Relaxed point defects in YZnAsO (P4/nmm)

Each is one defect in a periodic cell, named by the atoms that it adds and removes. Nearby atoms may have rearranged, and its site needn't be the most stable one. Unless it was free, the lattice is the bulk crystal's, which may come from another functional.

One interstitial H atom (As16HO16Y16Zn16, charge +1), loosely relaxed in r2SCAN:
65
Lattice="-7.8754 -7.8754 0 7.8754 -7.8754 0 0 -7.8754 8.8795" pbc="T T T"
Zn 0.985 -12.815 0.021
Zn 0.985 -0.995 0.009
Zn 0.985 -8.998 0.23
Zn 0.984 -4.67 0.383
As -1.009 -12.805 1.573
As 2.982 -12.805 1.567
As -4.916 -8.867 1.589
As 6.887 -8.864 1.591
As -1.015 -8.834 1.604
As 2.985 -8.841 1.603
As -1.064 -4.938 1.62
As 3.032 -4.935 1.621
Y 0.988 -14.787 3.335
Y 4.918 -10.851 3.339
Y -2.939 -10.85 3.339
Y 0.989 -10.834 3.341
Y -2.946 -14.771 3.352
Y -6.887 -10.828 3.378
Y -2.95 -6.896 3.355
Y 0.988 -6.902 3.381
O 0.988 -16.745 4.449
O -0.975 -14.784 4.433
O 2.944 -14.783 4.432
O -6.888 -12.802 4.444
O -2.944 -12.807 4.432
O 0.986 -12.804 4.384
O 4.92 -12.807 4.438
O -4.912 -10.848 4.424
O -0.975 -10.833 4.419
O 2.947 -10.834 4.421
O 6.884 -10.848 4.422
O -2.94 -8.876 4.41
O 0.988 -8.875 4.448
O 4.913 -8.876 4.407
O -0.984 -6.902 4.442
O 2.956 -6.902 4.44
Y -1.026 -16.77 5.476
Y 2.993 -16.768 5.477
Y -4.912 -12.815 5.514
Y -0.98 -12.801 5.487
Y 2.945 -12.801 5.485
Y 6.88 -12.813 5.516
Y -0.99 -8.871 5.51
Y 2.957 -8.872 5.51
H 0.985 -16.029 6.87
As -2.944 -18.699 7.246
As -2.931 -14.794 7.245
As 4.904 -14.793 7.249
As -2.946 -10.823 7.242
As 0.99 -18.673 7.319
As -6.89 -14.787 7.27
As 0.985 -14.538 7.303
As 0.989 -10.934 7.339
Zn -4.909 -14.78 8.843
Zn 6.884 -14.777 8.845
Zn -2.957 -12.812 8.799
Zn 4.93 -12.812 8.804
Zn -4.861 -18.688 8.857
Zn -1.014 -18.715 8.863
Zn 2.997 -18.717 8.853
Zn -2.954 -16.73 8.866
Zn 4.924 -16.73 8.866
Zn -0.982 -14.752 8.873
Zn 2.952 -14.755 8.875
Zn -1.037 -10.81 8.863

One interstitial H atom (As16HO16Y16Zn16, charge -1), loosely relaxed in r2SCAN:
65
Lattice="-7.8754 -7.8754 0 7.8754 -7.8754 0 0 -7.8754 8.8795" pbc="T T T"
Zn -0.91 -14.766 0.128
Zn 0.985 -12.827 0.125
Zn -6.889 -8.822 0.13
Zn -4.989 -6.887 0.138
H 0.987 -14.771 1.312
As -1.061 -12.711 1.612
As 3.031 -12.703 1.608
As -4.84 -8.956 1.609
As 6.814 -8.954 1.612
As -0.977 -8.84 1.572
As 2.947 -8.843 1.573
As -0.977 -4.938 1.572
As 2.946 -4.934 1.573
Y -2.95 -14.765 3.347
Y 0.993 -14.771 3.321
Y -6.884 -10.831 3.348
Y 0.991 -10.834 3.348
Y -2.947 -6.892 3.343
Y 0.991 -6.892 3.338
Y -2.946 -10.831 3.358
Y 4.93 -10.831 3.357
O 0.989 -16.753 4.427
O -0.996 -14.771 4.42
O 2.972 -14.768 4.426
O -2.959 -12.802 4.44
O 0.989 -12.789 4.426
O 4.933 -12.804 4.437
O -4.924 -10.84 4.437
O -0.979 -10.823 4.438
O 2.951 -10.821 4.437
O 6.897 -10.838 4.438
O -2.94 -8.856 4.437
O 0.988 -8.858 4.421
O 4.919 -8.857 4.439
O -0.979 -6.894 4.418
O 2.951 -6.894 4.42
O 0.988 -4.929 4.422
Y -0.977 -16.735 5.503
Y 2.951 -16.734 5.501
Y -4.931 -12.807 5.52
Y -0.979 -12.805 5.5
Y 2.95 -12.803 5.502
Y 6.898 -12.808 5.518
Y -0.976 -8.855 5.522
Y 2.945 -8.855 5.522
As -2.947 -18.704 7.231
As -2.947 -10.825 7.228
As 0.987 -18.718 7.284
As -6.883 -14.764 7.285
As -2.985 -14.766 7.29
As 0.992 -14.772 7.25
As 4.965 -14.765 7.29
As 0.987 -10.82 7.286
Zn -0.992 -18.688 8.838
Zn 2.971 -18.685 8.832
Zn -0.984 -14.764 8.838
Zn 2.965 -14.764 8.841
Zn -0.994 -10.843 8.833
Zn 2.973 -10.844 8.83
Zn -2.949 -16.737 8.855
Zn 0.985 -16.731 8.873
Zn 4.922 -16.738 8.858
Zn -2.95 -12.787 8.856
Zn 0.986 -12.799 8.874
Zn 4.921 -12.789 8.86

One interstitial H atom (As16HO16Y16Zn16, atomic moments summing to 0.6 μB), loosely relaxed in r2SCAN:
65
Lattice="-7.8754 -7.8754 0 7.8754 -7.8754 0 0 -7.8754 8.8795" pbc="T T T"
Zn 0.984 -12.797 0.005
Zn -6.891 -8.85 0.005
Zn -0.988 -6.878 0.013
Zn 2.958 -6.886 0.007
Zn 0.985 -8.878 0.152
Zn 0.982 -4.797 0.2
As -0.991 -12.795 1.596
As 2.958 -12.798 1.595
As -4.903 -8.856 1.572
As -1.013 -8.852 1.624
As 2.98 -8.856 1.627
As 6.876 -8.852 1.58
As -1.04 -4.916 1.633
As 3.004 -4.919 1.628
Y 0.989 -14.756 3.306
Y -6.887 -10.88 3.299
Y -2.937 -14.774 3.372
Y 4.916 -10.851 3.359
Y -2.936 -10.846 3.357
Y 0.989 -10.829 3.368
Y -2.956 -6.9 3.375
Y 0.99 -6.906 3.381
O 0.988 -16.772 4.275
O -4.914 -14.775 4.448
O -0.956 -14.778 4.437
O 2.929 -14.778 4.436
O 0.987 -12.798 4.422
O -4.925 -10.856 4.412
O 6.899 -10.858 4.412
O -2.955 -8.873 4.442
O 4.932 -8.874 4.436
O -0.987 -6.901 4.449
O 0.989 -4.938 4.443
O -2.935 -12.807 4.455
O 4.913 -12.81 4.462
O -0.977 -10.833 4.452
O 2.95 -10.835 4.454
O 0.989 -8.866 4.461
Y -0.936 -16.772 5.465
Y 2.902 -16.773 5.462
Y -4.919 -12.809 5.518
Y -0.969 -12.811 5.524
Y 2.935 -12.813 5.522
Y 6.89 -12.809 5.522
Y -0.996 -8.865 5.528
Y 2.965 -8.864 5.524
H 0.981 -16.153 6.568
As -2.935 -18.706 7.262
As 0.988 -18.678 7.315
As -6.888 -14.759 7.278
As -2.932 -14.768 7.267
As 4.91 -14.775 7.272
As -2.959 -10.828 7.27
As 0.987 -10.845 7.315
As 0.983 -14.646 7.37
Zn -4.888 -18.698 8.861
Zn -0.988 -18.7 8.876
Zn 2.96 -18.7 8.876
Zn -2.946 -16.728 8.863
Zn 4.918 -16.73 8.873
Zn -4.912 -14.76 8.854
Zn 6.887 -14.76 8.858
Zn -2.962 -12.796 8.859
Zn 4.93 -12.799 8.858
Zn -1.008 -10.819 8.871
